Relaxed surfaces of RuB2 (Pmmn)

Miller indices refer to the conventional cell with roughly a = 2.9 Å, b = 4.6 Å, c = 4.0 Å. A slab's termination, or an adsorbate's site, needn't be the most stable one. Unless it was free, the lattice is the bulk crystal's, which may come from another functional.

A (110) slab (20 B and 10 Ru atoms), relaxed in r2SCAN:
30
Lattice="4.039 0 0 0 5.4565 0 0 0 25.135" pbc="T T F"
B 2.598 1.363 7.348
B 1.441 4.092 7.348
Ru 0.616 2.187 7.755
Ru 3.423 4.915 7.755
B 1.442 0.234 8.018
B 2.597 2.962 8.018
B 1.465 2.583 9.64
B 2.574 5.311 9.64
Ru 0.611 0.62 10.153
Ru 3.428 3.348 10.153
B 2.568 1.406 10.597
B 1.471 4.134 10.597
B 1.47 1.06 12.081
B 2.569 3.788 12.081
Ru 3.427 1.831 12.567
Ru 0.612 4.56 12.567
B 1.47 2.603 13.054
B 2.569 5.331 13.054
B 2.568 2.257 14.538
B 1.471 4.986 14.538
Ru 3.428 0.315 14.982
Ru 0.611 3.043 14.982
B 1.465 1.08 15.495
B 2.574 3.808 15.495
B 2.597 0.701 17.117
B 1.442 3.429 17.117
Ru 0.616 1.476 17.38
Ru 3.423 4.204 17.38
B 2.598 2.3 17.787
B 1.441 5.028 17.787

A (001) slab (16 B and 8 Ru atoms), relaxed in r2SCAN:
24
Lattice="2.8678 0 0 0 4.6421 0 0 0 29.3373" pbc="T T F"
Ru 0.717 3.482 7.325
B 2.151 0.299 8.015
B 2.151 2.022 8.015
B 0.717 2.549 9.17
B 0.717 4.414 9.17
Ru 2.151 1.161 10.042
Ru 0.717 3.482 11.238
B 2.151 0.243 12.1
B 2.151 2.078 12.1
B 0.717 2.566 13.202
B 0.717 4.397 13.202
Ru 2.151 1.161 14.058
Ru 0.717 3.482 15.279
B 2.151 0.245 16.135
B 2.151 2.076 16.135
B 0.717 2.564 17.238
B 0.717 4.399 17.238
Ru 2.151 1.161 18.099
Ru 0.717 3.482 19.295
B 2.151 0.228 20.167
B 2.151 2.093 20.167
B 0.717 2.62 21.323
B 0.717 4.343 21.323
Ru 2.151 1.161 22.012

A (011) slab (40 B and 20 Ru atoms), relaxed in r2SCAN with the first 28 atoms held:
60
Lattice="5.7357 0 0 2.8678 6.1533 0 0 0 29.6555" pbc="T T F"
B 3.585 5.003 11.451
B 6.453 5.003 11.451
Ru 2.151 0.469 11.74
Ru 5.019 0.469 11.74
Ru 3.585 3.033 12.329
Ru 6.453 3.033 12.329
B 5.019 4.653 12.618
B 7.887 4.653 12.618
B 0.717 0.979 13.304
B 3.585 0.979 13.304
B 5.019 6.025 13.812
B 7.887 6.025 13.812
B 3.585 2.351 14.498
B 6.453 2.351 14.498
Ru 2.151 3.971 14.787
Ru 5.019 3.971 14.787
Ru 0.717 0.382 15.376
Ru 3.585 0.382 15.376
B 2.151 2.002 15.665
B 5.019 2.002 15.665
B 3.585 4.481 16.351
B 6.453 4.481 16.351
B 2.151 3.373 16.859
B 5.019 3.373 16.859
B 3.585 5.853 17.545
B 6.453 5.853 17.545
Ru 2.151 1.32 17.834
Ru 5.019 1.32 17.834
B 3.585 6.099 7.233
B 4.992 5.44 7.783
B 7.913 5.44 7.783
B 0.717 1.45 8.244
B 3.585 1.577 8.597
Ru 2.143 3.136 8.727
Ru 5.027 3.136 8.727
Ru 6.453 5.649 9.231
B 2.102 1.115 9.473
B 5.068 1.115 9.473
Ru 3.585 5.664 9.462
B 6.453 3.648 10.245
B 3.585 3.62 10.252
B 2.14 2.508 10.748
B 5.029 2.508 10.748
Ru 3.585 3.855 18.411
Ru 6.453 3.866 18.42
B 5.015 5.486 18.703
B 7.891 5.486 18.703
B 6.453 1.837 19.413
B 3.585 1.851 19.393
B 2.132 0.697 19.9
B 5.037 0.697 19.9
B 3.585 3.284 20.77
B 6.453 3.261 20.779
Ru 5.031 4.808 20.761
Ru 7.875 4.808 20.761
Ru 0.717 1.235 21.435
Ru 3.585 1.175 21.392
B 2.173 2.753 21.609
B 4.997 2.753 21.609
B 6.453 5.34 22.115

A (131) slab (32 B and 16 Ru atoms), relaxed in r2SCAN:
48
Lattice="4.9536 0 0 0.0273 8.4119 0 0 0 24.0338" pbc="T T F"
B 2.774 0.299 7.559
Ru 1.631 2.167 7.551
B 0.072 3.702 7.616
B 1.681 4.245 7.596
Ru 0.148 5.765 7.847
B 3.467 7.221 7.855
B 1.755 7.217 8.346
Ru 4.857 0.13 8.656
B 3.265 1.614 8.719
B 4.96 2.278 8.77
Ru 3.376 3.775 8.972
B 1.808 5.392 8.986
B 4.946 5.115 9.79
Ru 3.241 6.607 9.961
B 1.633 8.067 10.012
B 3.34 0.361 10.15
Ru 1.714 1.822 10.304
B 0.049 3.334 10.358
B 3.278 3.163 11.058
Ru 1.587 4.662 11.177
B 4.932 6.106 11.319
B 1.696 6.826 11.433
Ru 0.107 8.273 11.586
B 3.326 1.375 11.658
B 1.628 1.187 12.376
Ru 4.874 2.701 12.448
B 3.285 4.148 12.6
B 0.049 4.868 12.714
Ru 3.394 6.312 12.857
B 1.703 7.811 12.976
Ru 3.24 0.739 13.729
B 4.932 7.64 13.676
B 1.614 2.201 13.884
B 3.347 2.907 14.022
Ru 1.74 4.367 14.072
B 0.035 5.859 14.244
B 3.172 5.581 15.048
Ru 1.605 7.199 15.062
B 4.948 0.283 15.264
B 1.688 0.948 15.315
Ru 0.097 2.431 15.378
B 3.226 3.757 15.688
B 1.514 3.753 16.179
Ru 4.832 5.209 16.186
B 3.3 6.728 16.438
B 4.909 7.272 16.418
Ru 3.323 0.395 16.483
B 2.179 2.262 16.475

A (112) slab (28 B and 14 Ru atoms), relaxed in r2SCAN:
42
Lattice="5.4565 0 0 2.4419 6.3344 0 0 0 25.064" pbc="T T F"
Ru 2.171 1.155 7.722
B 4.1 0.135 7.785
B 6.943 4.774 7.846
B 5.261 5.208 7.959
Ru 3.343 3.946 8.329
B 5.52 1.027 8.362
B 3.729 5.949 8.754
Ru 6.081 3.167 9.098
B 2.932 0.365 9.423
B 2.571 2.224 9.429
Ru 7.293 5.791 9.84
B 4.127 2.957 10.072
B 5.27 1.501 10.233
Ru 4.587 4.992 10.682
B 1.377 2.231 10.895
B 6.514 4.081 11.042
Ru 3.33 1.347 11.298
B 2.619 4.817 11.653
B 3.774 3.38 11.878
Ru 0.63 0.559 12.215
B 5.331 4.121 12.494
B 5.009 5.972 12.57
Ru 1.812 3.2 12.849
B 4.124 0.379 13.186
B 2.265 5.276 13.411
Ru 4.568 2.412 13.766
B 3.827 6.013 14.022
B 1.065 1.527 14.169
Ru 5.754 5.101 14.382
B 2.628 2.258 14.831
B 3.772 0.802 14.992
Ru 3.047 4.303 15.224
B 5.328 1.535 15.635
B 4.967 3.394 15.641
Ru 1.818 0.592 15.966
B 6.612 4.144 16.31
B 2.378 2.732 16.702
Ru 6.998 6.147 16.735
B 5.08 4.885 17.105
B 3.398 5.319 17.218
Ru 5.727 2.604 17.342
B 3.798 3.624 17.279

A (111) slab (20 B and 10 Ru atoms), relaxed in r2SCAN:
30
Lattice="4.9536 0 0 1.6603 5.1978 0 0 0 24.2213" pbc="T T F"
B 4.881 0.206 7.357
Ru 5.169 3.848 7.415
B 2.323 3.983 7.792
B 4.943 1.749 7.957
B 1.606 2.457 8.001
Ru 1.619 0.488 8.774
Ru 3.405 2.715 9.259
B 4.955 4.29 9.363
B 4.996 1.367 9.879
B 3.294 0.72 10.152
B 5.025 3.032 10.695
Ru 1.554 4.599 10.839
Ru 1.744 1.698 11.374
B 3.274 3.235 11.393
B 3.326 0.347 11.99
B 3.288 4.851 12.231
B 3.34 1.962 12.828
Ru 4.87 3.5 12.847
Ru 5.06 0.599 13.383
B 1.589 2.166 13.527
B 3.32 4.478 14.069
B 1.618 3.831 14.342
B 1.659 0.908 14.859
Ru 3.209 2.483 14.962
Ru 4.994 4.71 15.447
B 5.007 2.741 16.22
B 1.671 3.448 16.264
B 4.291 1.215 16.429
Ru 1.445 1.35 16.806
B 1.733 4.992 16.864

A (121) slab (28 B and 14 Ru atoms), relaxed in r2SCAN:
42
Lattice="4.9536 0 0 -1.633 6.5894 0 0 0 25.0313" pbc="T T F"
B 0.079 0.32 7.351
B 1.659 3.691 7.604
Ru 0.137 5.286 7.585
B 3.391 0.089 7.73
B 0.054 3.145 7.712
Ru 1.62 1.609 7.87
B 1.797 5.072 8.775
Ru 3.367 3.474 9.041
B 3.272 1.302 9.197
B 0.035 2.012 9.171
Ru 3.258 6.448 9.491
B -0.008 4.967 9.589
B 0.048 3.323 10.488
Ru 1.741 1.827 10.717
B 3.333 0.373 10.84
B -0.017 6.234 10.903
Ru 1.587 4.79 11.039
B 3.281 3.294 11.212
B 3.333 1.654 12.151
Ru 0.075 0.161 12.367
B 3.277 4.568 12.525
B 0.044 5.292 12.506
Ru -0.075 3.109 12.664
B 1.62 1.616 12.88
B 0.04 6.566 13.819
Ru 1.734 5.069 13.993
B 3.337 3.625 14.128
B 1.621 2.897 14.192
Ru 3.213 1.444 14.314
B 3.273 6.537 14.543
B 3.329 4.892 15.442
Ru 0.063 3.412 15.54
B 1.682 1.968 15.834
B -0.035 1.258 15.86
Ru -0.047 6.385 15.99
B 1.524 4.788 16.256
Ru 3.334 1.661 17.161
B 4.899 0.125 17.319
B 1.562 3.181 17.302
Ru 3.183 4.574 17.447
B 1.662 6.168 17.428
B -0.079 2.95 17.681
